Relaxed surfaces of RbBa2Hf2TaO9 (Cmcm)

Miller indices refer to the conventional cell with roughly a = 4.1 Å, b = 52.6 Å, c = 4.1 Å. A slab's termination, or an adsorbate's site, needn't be the most stable one. Unless it was free, the lattice is the bulk crystal's, which may come from another functional.

A (010) slab (4 Ba, 4 Hf, 18 O, 2 Rb and 2 Ta atoms), relaxed in r2SCAN:
30
Lattice="4.0996 0 0 0 4.123 0 0 0 39.5808" pbc="T T F"
Rb 0 3.092 7.96
O 2.05 1.031 8.291
Ta 2.05 1.031 10.124
O 0 1.031 10.278
O 2.05 3.092 10.278
O 2.05 1.031 12.242
Ba 0 3.092 12.274
O 0 1.031 14.325
Hf 2.05 1.031 14.352
O 2.05 3.092 14.393
O 2.05 1.031 16.464
Ba 0 3.092 16.47
O 0 1.031 18.298
Hf 2.05 1.031 18.546
O 2.05 3.092 18.858
O 2.05 1.031 20.723
Hf 2.05 3.092 21.034
O 0 3.092 21.283
Ba 0 1.031 23.111
O 2.05 3.092 23.117
O 2.05 1.031 25.188
Hf 2.05 3.092 25.228
O 0 3.092 25.256
Ba 0 1.031 27.307
O 2.05 3.092 27.339
O 2.05 1.031 29.303
O 0 3.092 29.303
Ta 2.05 3.092 29.457
O 2.05 3.092 31.29
Rb 0 1.031 31.621

A (130) slab (12 Ba, 12 Hf, 54 O, 6 Rb and 6 Ta atoms), relaxed in r2SCAN:
90
Lattice="4.123 0 0 0 27.0015 0 0 0 29.1217" pbc="T T F"
O 3.092 16.534 7.636
Ta 3.092 18.031 8.623
O 1.031 18.111 8.701
O 3.092 20.019 8.654
O 1.031 2.273 8.833
Ba 3.092 3.793 9.08
Rb 1.031 15.37 9.347
Hf 3.092 21.895 9.444
O 1.031 21.954 9.49
O 1.031 5.997 9.729
O 3.092 23.965 9.814
Ba 3.092 7.809 10.339
O 1.031 26.202 10.292
O 3.092 17.485 10.451
O 3.092 0.995 10.574
Hf 1.031 1.349 10.553
Hf 3.092 25.797 10.552
O 1.031 9.696 10.857
Ba 1.031 19.416 10.98
O 1.031 3.326 11.262
O 3.092 21.367 11.347
Rb 3.092 11.935 11.364
Hf 1.031 5.36 11.636
O 3.092 5.361 11.708
O 3.092 14.952 11.76
Ba 1.031 23.349 11.901
O 1.031 7.368 12.335
Ta 3.092 16.686 12.383
O 1.031 16.884 12.378
O 3.092 25.186 12.351
O 1.031 1.004 12.731
Ta 1.031 9.438 12.719
O 3.092 9.257 12.791
O 3.092 18.821 12.863
Ba 3.092 2.83 13.141
O 1.031 11.237 13.216
O 1.031 20.916 13.389
Hf 3.092 20.814 13.452
O 1.031 4.824 13.734
Rb 1.031 14.132 13.821
O 3.092 22.885 13.886
Ba 3.092 6.857 14.243
O 3.092 16.345 14.294
O 1.031 25.142 14.403
Hf 3.092 24.821 14.544
Hf 1.031 0.314 14.578
O 3.092 26.994 14.718
O 1.031 8.789 14.827
Ba 1.031 18.277 14.879
O 1.031 2.25 15.236
Rb 3.092 11.002 15.301
O 3.092 20.31 15.388
O 3.092 4.218 15.733
Hf 1.031 4.32 15.669
O 3.092 13.897 15.905
Ba 1.031 22.304 15.98
O 1.031 6.313 16.259
O 1.031 15.877 16.331
Ta 3.092 15.697 16.402
O 3.092 24.13 16.39
O 3.092 8.25 16.744
Ta 1.031 8.448 16.738
O 3.092 17.766 16.786
O 1.031 26.95 16.771
Ba 3.092 1.785 17.22
O 1.031 10.182 17.361
O 1.031 19.773 17.414
Hf 3.092 19.774 17.486
O 1.031 3.768 17.775
Rb 1.031 13.199 17.758
O 3.092 21.809 17.86
Ba 3.092 5.718 18.142
O 3.092 15.438 18.265
O 1.031 24.139 18.548
Hf 3.092 23.785 18.569
Hf 1.031 26.339 18.569
O 1.031 7.649 18.671
Ba 1.031 17.325 18.783
O 3.092 25.934 18.83
O 1.031 1.169 19.308
O 3.092 19.137 19.393
O 3.092 3.18 19.632
Hf 1.031 3.24 19.678
Rb 3.092 9.764 19.775
Ba 1.031 21.341 20.041
O 3.092 22.861 20.288
O 3.092 7.023 20.421
O 1.031 5.115 20.468
Ta 1.031 7.103 20.499
O 1.031 8.601 21.485

A (001) slab (12 Ba, 12 Hf, 54 O, 6 Rb and 6 Ta atoms), relaxed in r2SCAN with the first 30 atoms held:
90
Lattice="4.0996 0 0 -2.0498 26.292 0 0 0 26.2075" pbc="T T F"
O 0 0.932 12.073
Ba 2.05 3.32 12.073
O 0 5.399 12.073
Ba 2.05 7.518 12.073
O 0 9.509 12.073
Rb 2.05 11.84 12.073
O 2.05 14.792 12.073
Ta 2.05 16.63 12.073
O 0 16.783 12.073
O 2.05 18.743 12.073
O 0 20.829 12.073
Hf 2.05 20.855 12.073
O 2.05 22.965 12.073
O 0 24.802 12.073
Hf 2.05 25.048 12.073
Hf 0 1.244 14.135
O 2.05 1.49 14.135
O 0 3.327 14.135
Hf 0 5.437 14.135
O 2.05 5.463 14.135
O 0 7.549 14.135
O 2.05 9.509 14.135
Ta 0 9.662 14.135
O 0 11.5 14.135
Rb 0 14.452 14.135
O 2.05 16.783 14.135
Ba 0 18.774 14.135
O 2.05 20.893 14.135
Ba 0 22.972 14.135
O 2.05 25.36 14.135
O 0 25.031 7.595
O 2.05 15.064 7.671
O 0 20.945 7.831
O 0 5.368 7.903
Rb 2.05 11.783 7.889
O 2.05 18.824 7.889
Hf 2.05 25.134 7.923
O 0 0.93 7.971
Ba 2.05 3.303 8.021
Hf 2.05 20.945 7.986
Ba 2.05 7.52 8.061
O 0 9.409 8.071
O 0 16.926 8.134
O 2.05 23.033 8.121
Ta 2.05 16.817 8.152
O 0 3.312 9.938
Hf 0 5.434 9.928
O 0 11.543 9.92
Rb 0 14.47 9.87
O 2.05 20.854 9.949
Ba 0 23.061 9.902
O 2.05 25.312 9.943
Hf 0 1.245 9.958
O 2.05 1.521 10.014
O 2.05 5.411 9.968
O 0 7.508 10.013
O 2.05 9.494 10.038
Ta 0 9.683 9.955
O 2.05 16.795 10.045
Ba 0 18.88 9.984
Ba 2.05 7.412 16.224
O 0 9.497 16.162
O 0 16.798 16.169
O 2.05 18.784 16.194
O 0 20.881 16.239
O 0 24.771 16.193
Hf 2.05 25.047 16.25
O 0 0.98 16.265
Ba 2.05 3.231 16.306
O 0 5.438 16.259
Rb 2.05 11.822 16.338
O 2.05 14.749 16.288
Ta 2.05 16.609 16.252
Hf 2.05 20.858 16.279
O 2.05 22.98 16.27
O 0 3.259 18.087
O 2.05 9.366 18.074
Ta 0 9.475 18.055
O 2.05 16.883 18.136
Ba 0 18.772 18.146
Hf 0 5.347 18.222
Ba 0 22.989 18.186
O 2.05 25.362 18.237
Hf 0 1.158 18.284
O 0 7.468 18.319
Rb 0 14.509 18.319
O 2.05 20.924 18.304
O 2.05 5.347 18.377
O 0 11.228 18.537
O 2.05 1.261 18.612
